Relaxed structures from a DFT study of an adlayer of CH3CH(CH2)CH3 on Al-terminated Al3Ti(110)

They can include metastable forms and reference structures, such as a clean host or a free molecule. Learned potentials proposed many of the starting structures, and made any amorphous part.

A slab (Al66C20H45Ti18), relaxed in rev-vdW-DF2 with the first 48 atoms held:
149
Lattice="10.842 0 0 -2.7105 12.9145 0 0 0 27.5" pbc="T T F"
Al 1.355 2.152 6
Al 4.066 2.152 6
Al 6.776 2.152 6
Al 9.487 2.152 6
Al -1.355 6.457 6
Al 1.355 6.457 6
Al 4.066 6.457 6
Al 6.776 6.457 6
Al -1.355 10.762 6
Al 1.355 10.762 6
Al 4.066 10.762 6
Al 6.776 10.762 6
Al 0 0 7.355
Ti 2.711 0 7.355
Al 5.421 0 7.355
Ti 8.132 0 7.355
Ti 0 4.305 7.355
Al 2.71 4.305 7.355
Ti 5.421 4.305 7.355
Al 8.132 4.305 7.355
Al 0 8.61 7.355
Ti 2.711 8.61 7.355
Al 5.421 8.61 7.355
Ti 8.131 8.61 7.355
Al 1.355 2.152 8.71
Al 4.066 2.152 8.71
Al 6.776 2.152 8.71
Al 9.487 2.152 8.71
Al -1.355 6.457 8.71
Al 1.355 6.457 8.71
Al 4.066 6.457 8.71
Al 6.776 6.457 8.71
Al -1.355 10.762 8.71
Al 1.355 10.762 8.71
Al 4.066 10.762 8.71
Al 6.776 10.762 8.71
Ti 0 0 10.066
Al 2.711 0 10.066
Ti 5.421 0 10.066
Al 8.132 0 10.066
Al 0 4.305 10.066
Ti 2.71 4.305 10.066
Al 5.421 4.305 10.066
Ti 8.132 4.305 10.066
Ti 0 8.61 10.066
Al 2.711 8.61 10.066
Ti 5.421 8.61 10.066
Al 8.131 8.61 10.066
Al 4.05 2.155 11.331
Al 9.473 2.153 11.324
Al 4.062 6.457 11.321
Al 9.483 6.459 11.334
Al -1.331 10.762 11.353
Al 1.377 10.766 11.404
Al 4.08 10.763 11.367
Al 1.335 2.14 11.495
Al 6.76 2.152 11.483
Al 1.354 6.45 11.486
Al 6.767 6.46 11.5
Al 6.799 10.772 11.487
Ti -0.056 4.295 12.738
Ti 5.365 4.305 12.734
Ti 5.43 12.911 12.742
Ti 2.74 8.622 12.756
Ti 8.176 8.621 12.752
Ti 0.026 12.908 12.752
Al 5.447 0.043 12.96
Al 2.641 4.304 12.978
Al 8.061 4.311 12.989
Al 0.043 8.569 12.982
Al 5.469 8.635 13.003
Al -2.695 12.89 12.982
Al 9.47 2.138 13.913
Al 4.045 2.154 13.933
Al 4.056 6.455 13.909
Al 9.465 6.455 13.932
Al -1.298 10.759 13.978
Al 4.068 10.797 13.994
Al 1.383 10.755 14.054
Al 6.764 2.198 14.347
Al 1.336 6.445 14.345
Al 1.353 2.171 14.358
Al 6.765 6.502 14.369
Al 6.827 10.701 14.374
H -0.611 8.139 16.245
H 4.825 8.322 16.229
H -1.288 10.459 16.282
C 6.643 1.955 16.353
C 1.078 2.102 16.367
H 3.674 3.112 16.41
C 1.431 6.243 16.357
C 6.696 6.263 16.378
C 6.685 11.019 16.375
H 5.99 1.064 16.451
H 0.243 1.385 16.493
H 8.883 3.612 16.51
H 7.106 5.245 16.508
H 1.923 5.261 16.485
H 4.579 5.821 16.498
H 6.719 12.121 16.482
H 8.621 1.113 16.61
H 5.649 10.735 16.645
H 0.669 3.086 16.662
H -0.636 5.668 16.662
H 2.136 6.998 16.75
H 6.065 2.801 16.765
H 7.424 6.95 16.849
H 2.724 0.807 16.914
C 5.342 6.373 17.094
H -1.729 11.989 17.086
C 7.921 1.759 17.181
C 0.129 6.295 17.169
C -0.403 7.724 17.247
C 4.893 7.83 17.214
H 7.665 9.29 17.227
C -1.755 10.893 17.189
C 2.229 1.718 17.309
C 3.275 2.827 17.402
C 8.623 3.089 17.448
C 7.66 10.385 17.379
H 3.911 7.914 17.704
H 0.343 8.382 17.727
H 2.835 3.737 17.843
H -1.333 7.78 17.835
H 5.62 8.394 17.819
H 4.127 2.524 18.029
H 9.552 2.944 18.02
H 7.969 3.759 18.03
H -1.097 10.608 18.025
H 7.175 0.053 18.329
H 5.659 4.658 18.417
C 7.619 1.046 18.504
H 0.672 4.685 18.548
C 5.382 5.721 18.481
C 0.323 5.728 18.58
H 0.946 0.609 18.703
C 1.706 1.404 18.718
C 7.207 10.662 18.82
H 4.403 5.788 18.984
H 6.173 10.322 18.988
H 7.236 11.743 19.031
H 8.533 0.909 19.105
H 6.907 1.637 19.103
H 6.127 6.227 19.118
H 1.076 6.318 19.13
H 1.242 2.301 19.162
H -0.617 5.755 19.156
H 2.522 1.083 19.386
H 7.859 10.155 19.55

A slab (Al66C20H45Ti18), relaxed in rev-vdW-DF2 with the first 48 atoms held:
149
Lattice="10.842 0 0 -2.7105 12.9145 0 0 0 27.5" pbc="T T F"
Al 1.355 2.152 6
Al 4.066 2.152 6
Al 6.776 2.152 6
Al 9.487 2.152 6
Al -1.355 6.457 6
Al 1.355 6.457 6
Al 4.066 6.457 6
Al 6.776 6.457 6
Al -1.355 10.762 6
Al 1.355 10.762 6
Al 4.066 10.762 6
Al 6.776 10.762 6
Al 0 0 7.355
Ti 2.711 0 7.355
Al 5.421 0 7.355
Ti 8.132 0 7.355
Ti 0 4.305 7.355
Al 2.71 4.305 7.355
Ti 5.421 4.305 7.355
Al 8.132 4.305 7.355
Al 0 8.61 7.355
Ti 2.711 8.61 7.355
Al 5.421 8.61 7.355
Ti 8.131 8.61 7.355
Al 1.355 2.152 8.71
Al 4.066 2.152 8.71
Al 6.776 2.152 8.71
Al 9.487 2.152 8.71
Al -1.355 6.457 8.71
Al 1.355 6.457 8.71
Al 4.066 6.457 8.71
Al 6.776 6.457 8.71
Al -1.355 10.762 8.71
Al 1.355 10.762 8.71
Al 4.066 10.762 8.71
Al 6.776 10.762 8.71
Ti 0 0 10.066
Al 2.711 0 10.066
Ti 5.421 0 10.066
Al 8.132 0 10.066
Al 0 4.305 10.066
Ti 2.71 4.305 10.066
Al 5.421 4.305 10.066
Ti 8.132 4.305 10.066
Ti 0 8.61 10.066
Al 2.711 8.61 10.066
Ti 5.421 8.61 10.066
Al 8.131 8.61 10.066
Al 4.053 2.154 11.327
Al 9.473 2.152 11.323
Al 4.061 6.459 11.325
Al 9.483 6.459 11.334
Al -1.341 10.764 11.372
Al 4.088 10.764 11.35
Al 6.794 10.763 11.409
Al 6.761 2.14 11.492
Al 1.336 2.152 11.481
Al 1.348 6.459 11.503
Al 6.771 6.452 11.486
Al 1.381 10.774 11.486
Ti 2.718 0.006 12.742
Ti -0.058 4.307 12.735
Ti 5.367 4.291 12.739
Ti 5.448 12.904 12.746
Ti 2.754 8.617 12.757
Ti 8.164 8.624 12.754
Al 2.728 12.894 12.947
Al 0.024 0.036 12.964
Al 2.642 4.3 12.978
Al 8.059 4.321 13
Al 0.055 8.622 13.046
Al 5.464 8.566 12.964
Al 4.049 2.136 13.924
Al 9.463 2.162 13.914
Al 4.042 6.451 13.92
Al 9.475 6.46 13.933
Al -1.341 10.795 14.005
Al 4.133 10.757 13.97
Al 6.812 10.751 14.063
Al 1.347 2.172 14.341
Al 6.763 2.182 14.341
Al 6.765 6.486 14.347
Al 1.388 10.756 14.345
Al 1.329 6.428 14.395
H 5.002 8.607 16.137
C 6.634 1.845 16.332
C 1.069 2.054 16.342
C 1.794 11.158 16.302
H 5.974 0.958 16.39
H 0.216 1.353 16.44
H 3.701 2.966 16.424
C 1.488 6.189 16.407
H 4.444 6.166 16.381
C 6.608 6.348 16.361
H -0.94 7.546 16.398
H 2.892 11.076 16.436
H 1.56 12.233 16.431
H 8.621 0.996 16.527
H 2.211 5.356 16.502
H -0.861 10.073 16.491
H 8.832 3.507 16.563
H 6.937 5.313 16.574
H 0.692 3.034 16.682
H -0.345 5.077 16.682
H 2.672 0.687 16.795
H 6.07 2.677 16.788
H 7.364 7.015 16.809
H 1.99 7.077 16.834
C 5.246 6.616 17.017
C 7.918 1.602 17.139
C 4.966 8.116 17.124
C 0.222 5.865 17.217
H 1.335 9.275 17.242
C 2.21 1.583 17.253
C 3.299 2.643 17.404
C -0.68 7.085 17.369
C 1.11 10.345 17.41
C -0.409 10.524 17.394
H -0.678 11.591 17.41
C 8.594 2.93 17.475
H 3.974 8.313 17.564
H 5.725 8.598 17.765
H 2.906 3.546 17.897
H 9.224 6.828 17.884
H 4.143 2.269 18.002
H 9.53 2.783 18.034
H -0.168 7.855 17.965
H 7.922 3.554 18.089
H 4.47 12.743 18.182
H 5.293 4.858 18.315
H -0.888 10.042 18.261
C 7.632 0.805 18.417
C 5.134 5.945 18.39
H 0.909 0.4 18.56
C 1.678 1.184 18.637
H 1.154 4.411 18.571
C 0.562 5.335 18.616
H 4.142 6.116 18.841
H 2.766 10.574 18.82
C 1.676 10.727 18.785
H 8.555 0.628 18.993
H 1.481 11.791 19.001
H 6.928 1.354 19.065
H 1.22 2.052 19.139
H 5.895 6.352 19.076
H -0.352 5.123 19.195
H 1.15 6.085 19.174
H 2.485 0.807 19.287
H 1.22 10.128 19.589

A slab (Al66C20H45Ti18), relaxed in rev-vdW-DF2 with the first 48 atoms held:
149
Lattice="10.842 0 0 -2.7105 12.9145 0 0 0 27.5" pbc="T T F"
Al 1.355 2.152 6
Al 4.066 2.152 6
Al 6.776 2.152 6
Al 9.487 2.152 6
Al -1.355 6.457 6
Al 1.355 6.457 6
Al 4.066 6.457 6
Al 6.776 6.457 6
Al -1.355 10.762 6
Al 1.355 10.762 6
Al 4.066 10.762 6
Al 6.776 10.762 6
Al 0 0 7.355
Ti 2.711 0 7.355
Al 5.421 0 7.355
Ti 8.132 0 7.355
Ti 0 4.305 7.355
Al 2.71 4.305 7.355
Ti 5.421 4.305 7.355
Al 8.132 4.305 7.355
Al 0 8.61 7.355
Ti 2.711 8.61 7.355
Al 5.421 8.61 7.355
Ti 8.131 8.61 7.355
Al 1.355 2.152 8.71
Al 4.066 2.152 8.71
Al 6.776 2.152 8.71
Al 9.487 2.152 8.71
Al -1.355 6.457 8.71
Al 1.355 6.457 8.71
Al 4.066 6.457 8.71
Al 6.776 6.457 8.71
Al -1.355 10.762 8.71
Al 1.355 10.762 8.71
Al 4.066 10.762 8.71
Al 6.776 10.762 8.71
Ti 0 0 10.066
Al 2.711 0 10.066
Ti 5.421 0 10.066
Al 8.132 0 10.066
Al 0 4.305 10.066
Ti 2.71 4.305 10.066
Al 5.421 4.305 10.066
Ti 8.132 4.305 10.066
Ti 0 8.61 10.066
Al 2.711 8.61 10.066
Ti 5.421 8.61 10.066
Al 8.131 8.61 10.066
Al 4.074 2.154 11.328
Al 9.495 2.151 11.326
Al 1.348 6.45 11.324
Al 6.767 6.456 11.337
Al -1.35 10.763 11.378
Al 1.355 10.763 11.399
Al 4.059 10.762 11.373
Al 1.364 2.15 11.487
Al 6.786 2.154 11.487
Al 4.056 6.457 11.495
Al 9.479 6.455 11.495
Al 6.775 10.769 11.476
Ti 0 4.298 12.743
Ti 5.423 4.301 12.746
Ti 2.688 8.62 12.748
Ti 0.021 12.909 12.748
Ti 5.427 12.911 12.729
Ti 8.119 8.634 12.757
Al 5.44 0.035 12.939
Al 2.708 4.307 12.967
Al 8.133 4.318 13.012
Al -0.022 8.59 12.96
Al 5.404 8.651 13.029
Al -2.699 12.884 12.963
Al 9.499 2.143 13.917
Al 4.081 2.171 13.93
Al 1.329 6.442 13.92
Al 6.743 6.463 13.934
Al -1.325 10.743 14.024
Al 1.353 10.767 14.047
Al 4.026 10.786 14.011
Al 1.376 2.115 14.33
Al 6.79 2.132 14.333
Al 4.062 6.441 14.324
Al -1.359 6.493 14.336
Al 6.766 10.794 14.333
H 3.654 0.727 16.197
H 0.565 8.309 16.153
H 6.163 0.718 16.298
C 6.668 1.704 16.313
C 3.59 6.391 16.304
C 9.228 6.581 16.345
H 6.169 8.466 16.34
C 6.846 11.165 16.328
C 1.261 2.21 16.354
H 2.492 6.509 16.368
H 7.481 12.07 16.402
H 8.802 3.499 16.47
H 3.795 4.249 16.531
H 6.115 5.16 16.537
H 8.564 7.44 16.548
H 8.689 0.998 16.613
H 0.198 2.406 16.573
H 1.793 3.137 16.645
H 8.638 5.679 16.588
H 5.845 11.473 16.682
H 1.326 0.095 16.812
H 5.96 2.404 16.789
H 3.997 7.317 16.756
H 8.317 9.65 16.771
H 0.353 5.904 16.927
C 4.005 5.162 17.127
C 3.268 0.904 17.215
C 1.748 1.036 17.22
C 7.943 1.608 17.162
C 0.275 8.044 17.185
C 7.388 10.05 17.228
C -0.383 6.665 17.261
C 6.383 8.905 17.33
C 8.549 2.987 17.416
C 5.496 5.176 17.451
H -0.427 8.819 17.539
H 3.741 1.822 17.604
H 5.428 9.27 17.747
H 3.605 0.062 17.841
H 1.18 8.097 17.811
H 9.466 2.925 18.02
H 7.836 3.63 17.955
H 5.759 6.08 18.023
H 6.752 8.1 17.983
H 5.772 4.302 18.059
H 2.111 4.999 18.217
H 4.533 12.809 18.33
C 3.189 5.07 18.423
C 7.658 0.902 18.494
C 7.749 10.57 18.624
H -2.33 11.359 18.569
H 0.142 1.191 18.702
C 1.242 1.192 18.662
C -0.754 6.343 18.715
H 9.655 5.337 18.805
H 3.48 4.187 19.017
H 3.356 5.965 19.045
H 8.572 0.799 19.102
H 6.922 1.475 19.082
H 1.596 2.145 19.088
H 9.343 7.067 19.086
H 6.861 10.995 19.121
H 1.606 0.377 19.308
H 8.14 9.76 19.263
H 0.128 6.399 19.374

A slab (Al66C24H54Ti18), relaxed in rev-vdW-DF2 with the first 48 atoms held:
162
Lattice="10.842 0 0 -2.7105 12.9145 0 0 0 27.5" pbc="T T F"
Al 1.355 2.152 6
Al 4.066 2.152 6
Al 6.776 2.152 6
Al 9.487 2.152 6
Al -1.355 6.457 6
Al 1.355 6.457 6
Al 4.066 6.457 6
Al 6.776 6.457 6
Al -1.355 10.762 6
Al 1.355 10.762 6
Al 4.066 10.762 6
Al 6.776 10.762 6
Al 0 0 7.355
Ti 2.711 0 7.355
Al 5.421 0 7.355
Ti 8.132 0 7.355
Ti 0 4.305 7.355
Al 2.71 4.305 7.355
Ti 5.421 4.305 7.355
Al 8.132 4.305 7.355
Al 0 8.61 7.355
Ti 2.711 8.61 7.355
Al 5.421 8.61 7.355
Ti 8.131 8.61 7.355
Al 1.355 2.152 8.71
Al 4.066 2.152 8.71
Al 6.776 2.152 8.71
Al 9.487 2.152 8.71
Al -1.355 6.457 8.71
Al 1.355 6.457 8.71
Al 4.066 6.457 8.71
Al 6.776 6.457 8.71
Al -1.355 10.762 8.71
Al 1.355 10.762 8.71
Al 4.066 10.762 8.71
Al 6.776 10.762 8.71
Ti 0 0 10.066
Al 2.711 0 10.066
Ti 5.421 0 10.066
Al 8.132 0 10.066
Al 0 4.305 10.066
Ti 2.71 4.305 10.066
Al 5.421 4.305 10.066
Ti 8.132 4.305 10.066
Ti 0 8.61 10.066
Al 2.711 8.61 10.066
Ti 5.421 8.61 10.066
Al 8.131 8.61 10.066
Al 4.045 2.156 11.325
Al 9.47 2.152 11.334
Al -1.356 6.456 11.314
Al 4.066 6.46 11.33
Al -1.338 10.763 11.33
Al 4.085 10.758 11.323
Al 1.332 2.146 11.495
Al 6.75 2.14 11.491
Al 1.352 6.457 11.492
Al 6.781 6.453 11.485
Al 1.381 10.777 11.491
Al 6.798 10.763 11.485
Ti 2.713 0.007 12.743
Ti -0.053 4.302 12.736
Ti 5.369 4.306 12.743
Ti 2.757 8.613 12.747
Ti 8.181 8.608 12.732
Ti 5.43 12.908 12.748
Al 0.007 0.007 13.007
Al 5.426 0.002 12.964
Al 2.646 4.319 12.982
Al 8.066 4.301 12.99
Al 0.058 8.612 12.989
Al 5.48 8.591 12.965
Al 4.051 2.146 13.917
Al 9.479 2.159 13.933
Al 4.053 6.456 13.931
Al 9.478 6.456 13.895
Al -1.336 10.758 13.925
Al 4.085 10.764 13.915
Al 6.777 2.168 14.349
Al 1.391 10.705 14.334
Al 6.81 10.692 14.327
Al 1.359 2.242 14.38
Al 6.742 6.409 14.351
Al 1.337 6.504 14.362
H 9.114 1.021 16.34
C 7.09 6.455 16.342
H -0.689 8.177 16.328
H 5.763 9.634 16.347
C 6.456 10.498 16.312
C 1.279 11.124 16.311
H 0.829 12.134 16.343
C 6.507 1.977 16.351
C 1.272 2.124 16.404
H 3.55 3.774 16.409
C 1.332 6.27 16.367
H 4.282 6.53 16.432
H -1.885 11.748 16.37
H 6.156 0.937 16.5
H 1.82 5.287 16.463
H 8.079 5.97 16.45
H 3.193 9.111 16.466
H 0.659 1.218 16.552
H 5.641 2.622 16.568
H -0.729 5.665 16.598
H 7.256 7.519 16.593
H 3.369 11.623 16.586
H 5.874 11.37 16.656
H 3.228 1.286 16.803
H 0.646 2.969 16.751
H 2.025 7.005 16.811
H 0.53 10.445 16.759
H 8.21 9.387 16.869
H 8.095 3.26 17.086
H 5.943 4.78 17.072
C 2.565 11.094 17.148
C 0.016 6.274 17.154
C 8.708 1.212 17.35
C 2.538 2.019 17.271
C -0.53 7.691 17.307
C 7.631 10.241 17.263
C 7.63 2.289 17.355
C 3.273 3.351 17.392
C 6.132 5.83 17.363
C 4.798 6.561 17.411
C 3.036 9.667 17.406
C -2.274 11.44 17.358
H 8.281 0.26 17.71
H 4.943 7.622 17.664
H 8.037 12.306 17.782
H 2.639 4.09 17.905
H -1.485 7.697 17.852
H 0.186 8.312 17.87
H 9.55 1.479 18.007
H 4.192 3.24 17.986
H 2.284 9.118 17.996
H 3.98 9.659 17.972
H -1.407 11.222 18.001
H 4.11 6.121 18.15
H 2.084 12.88 18.317
H 0.471 4.572 18.46
C 0.178 5.63 18.538
C 2.377 11.833 18.478
H 6.456 9.012 18.645
H 1.761 0.509 18.661
C 2.205 1.513 18.682
C 7.133 9.878 18.668
C 7.071 2.404 18.781
H 6.275 3.157 18.849
H 7.715 5.267 18.766
C 6.773 5.835 18.759
H 6.65 1.437 19.098
H -0.761 5.679 19.112
H 0.956 6.155 19.118
H 7.001 6.867 19.07
H 6.579 10.725 19.106
H 1.583 11.349 19.072
H 3.303 11.821 19.077
H 1.486 2.193 19.169
H 3.107 1.472 19.314
H 7.971 9.639 19.343
H 7.861 2.68 19.498
H 6.104 5.396 19.516

A slab (Al66C24H54Ti18), relaxed in rev-vdW-DF2 with the first 48 atoms held:
162
Lattice="10.842 0 0 -2.7105 12.9145 0 0 0 27.5" pbc="T T F"
Al 1.355 2.152 6
Al 4.066 2.152 6
Al 6.776 2.152 6
Al 9.487 2.152 6
Al -1.355 6.457 6
Al 1.355 6.457 6
Al 4.066 6.457 6
Al 6.776 6.457 6
Al -1.355 10.762 6
Al 1.355 10.762 6
Al 4.066 10.762 6
Al 6.776 10.762 6
Al 0 0 7.355
Ti 2.711 0 7.355
Al 5.421 0 7.355
Ti 8.132 0 7.355
Ti 0 4.305 7.355
Al 2.71 4.305 7.355
Ti 5.421 4.305 7.355
Al 8.132 4.305 7.355
Al 0 8.61 7.355
Ti 2.711 8.61 7.355
Al 5.421 8.61 7.355
Ti 8.131 8.61 7.355
Al 1.355 2.152 8.71
Al 4.066 2.152 8.71
Al 6.776 2.152 8.71
Al 9.487 2.152 8.71
Al -1.355 6.457 8.71
Al 1.355 6.457 8.71
Al 4.066 6.457 8.71
Al 6.776 6.457 8.71
Al -1.355 10.762 8.71
Al 1.355 10.762 8.71
Al 4.066 10.762 8.71
Al 6.776 10.762 8.71
Ti 0 0 10.066
Al 2.711 0 10.066
Ti 5.421 0 10.066
Al 8.132 0 10.066
Al 0 4.305 10.066
Ti 2.71 4.305 10.066
Al 5.421 4.305 10.066
Ti 8.132 4.305 10.066
Ti 0 8.61 10.066
Al 2.711 8.61 10.066
Ti 5.421 8.61 10.066
Al 8.131 8.61 10.066
Al 4.047 2.15 11.327
Al 9.469 2.151 11.319
Al 4.059 6.458 11.318
Al 9.481 6.459 11.341
Al -1.341 10.768 11.343
Al 4.074 10.775 11.315
Al 1.329 2.141 11.479
Al 6.755 2.145 11.474
Al 6.768 6.447 11.499
Al 1.352 6.451 11.495
Al 1.379 10.772 11.487
Al 6.792 10.769 11.494
Ti 2.715 0.001 12.73
Ti 8.135 0.008 12.724
Ti -0.062 4.286 12.744
Ti 5.356 4.275 12.73
Ti 2.755 8.611 12.75
Ti 8.175 8.612 12.774
Al 5.435 0.009 12.918
Al -2.704 12.899 12.924
Al 2.631 4.287 12.998
Al 8.057 4.303 12.973
Al 0.064 8.574 13.045
Al 5.486 8.573 13.051
Al 4.041 2.132 13.927
Al 9.463 2.136 13.909
Al 4.03 6.443 13.899
Al 9.452 6.442 13.946
Al 4.127 10.755 13.904
Al -1.289 10.761 13.953
Al 1.345 2.111 14.335
Al 6.774 2.173 14.347
Al 1.402 10.785 14.301
Al 6.827 10.774 14.329
Al 1.311 6.411 14.371
Al 6.735 6.423 14.374
H 3.13 11.643 16.074
C 2.082 11.284 16.169
C 0.985 1.893 16.319
H 6.981 4.891 16.306
C 6.573 5.916 16.334
H 7.827 8.694 16.324
C 6.972 11.346 16.277
H 5.983 1.056 16.441
H -0.022 1.436 16.368
H 3.76 2.006 16.424
C 6.606 1.965 16.355
H 8.935 3.512 16.439
H 4.485 5.365 16.416
C 1.482 6.265 16.383
H 4.614 7.908 16.376
H 7.97 11.803 16.426
H 6.24 12.167 16.375
H 2.415 5.684 16.509
H -1.222 6.9 16.451
H 1.508 12.178 16.478
H 2.133 0.109 16.72
H 5.971 2.793 16.716
H 0.869 2.909 16.734
H 0.026 4.698 16.66
H 0.026 9.474 16.727
H 8.496 1.046 16.837
H 1.696 7.272 16.783
H 7.288 6.517 16.915
H 2.488 9.288 16.873
C 5.219 5.907 17.055
H 5.734 9.818 17.134
C 1.938 1.086 17.208
C 0.373 5.596 17.206
C 7.827 1.812 17.273
C 4.703 7.321 17.309
C 7.79 9.199 17.303
C 2.012 10.211 17.258
C 6.716 10.28 17.346
C 3.268 1.807 17.395
C 8.631 3.1 17.418
C -0.83 6.507 17.409
H 8.776 9.655 17.48
C 0.558 9.9 17.594
H 3.719 7.309 17.798
H 3.117 2.785 17.882
H 8.036 3.873 17.929
H 9.19 5.978 17.913
H 0.03 10.822 17.896
H 3.977 1.227 18.005
H 9.545 2.93 18.008
H -0.56 7.381 18.019
H 5.401 7.854 17.972
H 7.635 8.435 18.081
H 5.597 4.112 18.266
H 3.828 10.853 18.287
C 5.292 5.16 18.394
H 0.479 9.183 18.426
H 0.329 0.315 18.47
H 1.748 4.449 18.467
C 2.774 10.635 18.516
H 6.851 0.37 18.602
C 1.301 0.816 18.577
C 0.905 5.148 18.574
C 7.398 1.323 18.663
C 6.654 10.876 18.759
H 5.945 11.713 18.82
H 4.316 5.17 18.906
H 2.326 11.544 18.953
H 1.134 1.764 19.115
H 6.732 2.062 19.139
H 6.026 5.646 19.06
H 1.265 6.021 19.145
H 7.645 11.25 19.061
H 1.948 0.182 19.207
H 0.123 4.653 19.172
H 8.268 1.181 19.325
H 2.752 9.844 19.284
H 6.347 10.114 19.494

A slab (Al66C24H54Ti18), relaxed in rev-vdW-DF2 with the first 48 atoms held:
162
Lattice="10.842 0 0 -2.7105 12.9145 0 0 0 27.5" pbc="T T F"
Al 1.355 2.152 6
Al 4.066 2.152 6
Al 6.776 2.152 6
Al 9.487 2.152 6
Al -1.355 6.457 6
Al 1.355 6.457 6
Al 4.066 6.457 6
Al 6.776 6.457 6
Al -1.355 10.762 6
Al 1.355 10.762 6
Al 4.066 10.762 6
Al 6.776 10.762 6
Al 0 0 7.355
Ti 2.711 0 7.355
Al 5.421 0 7.355
Ti 8.132 0 7.355
Ti 0 4.305 7.355
Al 2.71 4.305 7.355
Ti 5.421 4.305 7.355
Al 8.132 4.305 7.355
Al 0 8.61 7.355
Ti 2.711 8.61 7.355
Al 5.421 8.61 7.355
Ti 8.131 8.61 7.355
Al 1.355 2.152 8.71
Al 4.066 2.152 8.71
Al 6.776 2.152 8.71
Al 9.487 2.152 8.71
Al -1.355 6.457 8.71
Al 1.355 6.457 8.71
Al 4.066 6.457 8.71
Al 6.776 6.457 8.71
Al -1.355 10.762 8.71
Al 1.355 10.762 8.71
Al 4.066 10.762 8.71
Al 6.776 10.762 8.71
Ti 0 0 10.066
Al 2.711 0 10.066
Ti 5.421 0 10.066
Al 8.132 0 10.066
Al 0 4.305 10.066
Ti 2.71 4.305 10.066
Al 5.421 4.305 10.066
Ti 8.132 4.305 10.066
Ti 0 8.61 10.066
Al 2.711 8.61 10.066
Ti 5.421 8.61 10.066
Al 8.131 8.61 10.066
Al 4.064 2.15 11.334
Al 9.486 2.15 11.322
Al 1.35 6.452 11.329
Al 6.773 6.451 11.332
Al -1.359 10.764 11.323
Al 4.064 10.764 11.333
Al 6.775 2.146 11.485
Al 1.355 2.152 11.481
Al 4.063 6.458 11.492
Al 9.482 6.455 11.491
Al 1.347 10.763 11.479
Al 6.78 10.768 11.483
Ti 8.132 0 12.725
Ti -0.004 4.292 12.741
Ti 2.705 8.621 12.742
Ti -0.004 12.913 12.733
Ti 5.415 4.29 12.75
Ti 8.125 8.616 12.752
Al 0 0.004 12.936
Al 2.708 4.303 13
Al 8.124 4.308 12.985
Al -0.005 8.601 12.997
Al 5.417 8.624 13.02
Al 2.706 12.905 12.957
Al 4.058 2.143 13.936
Al 9.477 2.144 13.915
Al 1.333 6.435 13.922
Al 6.743 6.444 13.928
Al -1.348 10.761 13.916
Al 4.073 10.773 13.943
Al 1.372 2.103 14.329
Al 6.783 2.121 14.334
Al 9.491 6.422 14.32
Al 4.065 6.453 14.314
Al 1.376 10.725 14.325
Al 6.77 10.819 14.324
C 6.556 1.835 16.33
C 0.979 2.141 16.322
H 8.87 3.383 16.342
C 9.058 6.434 16.3
C 3.665 6.635 16.302
H 0.564 7.872 16.313
H 4.018 10.328 16.326
C 1.144 11 16.325
C 7.103 11.194 16.299
H 7.792 12.062 16.282
H 5.947 0.913 16.373
H -0.097 1.894 16.395
H 8.355 5.595 16.438
H 2.598 6.907 16.379
H 6.311 8.533 16.426
H 1.141 12.102 16.434
H 3.714 1.692 16.498
H 8.472 7.351 16.475
H 1.05 3.203 16.634
H 6.017 5.152 16.565
H 8.558 9.629 16.602
H 0.108 10.682 16.552
H 5.908 2.641 16.716
H 3.606 4.507 16.67
H 4.214 7.523 16.67
H 8.464 0.934 16.815
H 6.168 11.562 16.758
H 1.731 0.207 16.921
H 3.593 11.937 16.977
H 0.014 5.516 17.084
C 7.784 1.7 17.24
C 3.943 5.42 17.2
C 7.696 10.065 17.152
C 3.535 10.856 17.172
C 1.739 1.245 17.309
C 8.527 3.027 17.33
C -0.655 6.365 17.337
C 0.154 7.656 17.316
H 2.093 9.295 17.25
C 6.678 8.949 17.381
C 2.096 10.391 17.362
C 3.19 1.68 17.47
C 5.433 5.275 17.493
H -0.491 8.507 17.589
H 7.852 3.797 17.733
H 3.246 2.697 17.888
H 5.808 9.331 17.936
H 9.407 2.967 17.987
H 5.813 6.167 18.016
H 0.988 7.623 18.031
H 7.109 8.123 17.966
H 3.753 1.006 18.135
H 5.629 4.4 18.133
H 4.151 10.64 18.058
H 2.07 5.509 18.331
H -1.826 11.331 18.35
C 3.155 5.513 18.514
C 8.221 10.585 18.494
H 0.007 0.88 18.598
H 6.851 0.296 18.653
C 1.043 1.244 18.678
C 7.389 1.254 18.656
H 9.06 5.224 18.842
C -1.19 6.144 18.76
C 1.621 10.718 18.786
H 0.581 10.393 18.943
H 3.408 6.445 19.047
H 1.664 11.804 18.97
H 6.73 2.006 19.121
H 1.014 2.267 19.09
H 9.009 6.989 19.058
H 8.629 9.766 19.11
H 7.409 11.065 19.067
H 3.389 4.67 19.185
H 8.278 1.143 19.3
H 1.574 0.604 19.4
H -0.363 6.084 19.487
H 2.252 10.223 19.542
